Relaxed crystal structures

Li2NiN (P6/mmm), relaxed in PBE:
{"group": "P6/mmm", "cell": {"a": 3.81, "c": 3.493}, "sites": [["N", "1a", 0, 0, 0], ["Ni", "1b", 0, 0, 0.5], ["Li", "2c", "1/3", "2/3", 0]]}

Li2NiSi (F-43m), relaxed in PBE:
{"group": "F-43m", "cell": {"a": 5.705}, "sites": [["Si", "4a", 0, 0, 0], ["Ni", "4c", 0.25, 0.25, 0.25], ["Li", "4b", 0.5, 0.5, 0.5], ["Li", "4d", 0.75, 0.75, 0.75]]}

LiNi2Al3 (P-3m1), relaxed in PBE:
{"group": "P-3m1", "cell": {"a": 4.133, "c": 5.062}, "sites": [["Al", "1a", 0, 0, 0], ["Li", "1b", 0, 0, 0.5], ["Al", "2d", "1/3", "2/3", 0.6724], ["Ni", "2d", "1/3", "2/3", 0.1704]]}

Li3Ni4Al9 (Pm-3m), relaxed in PBE:
{"group": "Pm-3m", "cell": {"a": 5.922}, "sites": [["Al", "1a", 0, 0, 0], ["Li", "3c", 0, 0.5, 0.5], ["Ni", "1b", 0.5, 0.5, 0.5], ["Ni", "3d", 0.5, 0, 0], ["Al", "8g", 0.2559, 0.2559, 0.2559]]}

Li2Ni3Al7 (P-3m1), relaxed in PBE:
{"group": "P-3m1", "cell": {"a": 4.21, "c": 10.263}, "sites": [["Al", "1a", 0, 0, 0], ["Al", "2d", "1/3", "2/3", 0.0944], ["Ni", "2d", "2/3", "1/3", 0.1632], ["Al", "2c", 0, 0, 0.2582], ["Li", "2d", "1/3", "2/3", 0.3402], ["Al", "2d", "2/3", "1/3", 0.4159], ["Ni", "1b", 0, 0, 0.5]]}

LiNi2P2 (I4/mmm), relaxed in PBE:
{"group": "I4/mmm", "cell": {"a": 3.779, "c": 9.169}, "sites": [["Li", "2a", 0, 0, 0], ["Ni", "4d", 0, 0.5, 0.25], ["P", "4e", 0, 0, 0.3813]]}

Li3Ni2Si3 (Pn-3m), relaxed in PBE:
{"group": "Pn-3m", "origin": 1, "cell": {"a": 5.69}, "sites": [["Li", "2a", 0, 0, 0], ["Ni", "4b", 0.25, 0.25, 0.25], ["Li", "4c", 0.75, 0.75, 0.75], ["Si", "6d", 0, 0.5, 0.5]]}

Li4Ni5Al11 (I4/m), relaxed in PBE:
{"group": "I4/m", "cell": {"a": 9.281, "c": 5.99}, "sites": [["Al", "2a", 0, 0, 0], ["Li", "8h", 0.399, 0.1965, 0], ["Ni", "2b", 0, 0, 0.5], ["Ni", "8h", 0.0939, 0.2928, 0], ["Al", "4d", 0, 0.5, 0.25], ["Al", "16i", 0.2049, 0.103, 0.2611]]}

Li2Ni3S4 (Fmmm), relaxed in PBE:
{"group": "Fmmm", "cell": {"a": 5.863, "b": 10.424, "c": 12.341}, "sites": [["Ni", "4b", 0, 0, 0.5], ["Ni", "8e", 0.25, 0.25, 0], ["S", "16m", 0, 0.3379, 0.113], ["Li", "8f", 0.25, 0.25, 0.25]]}
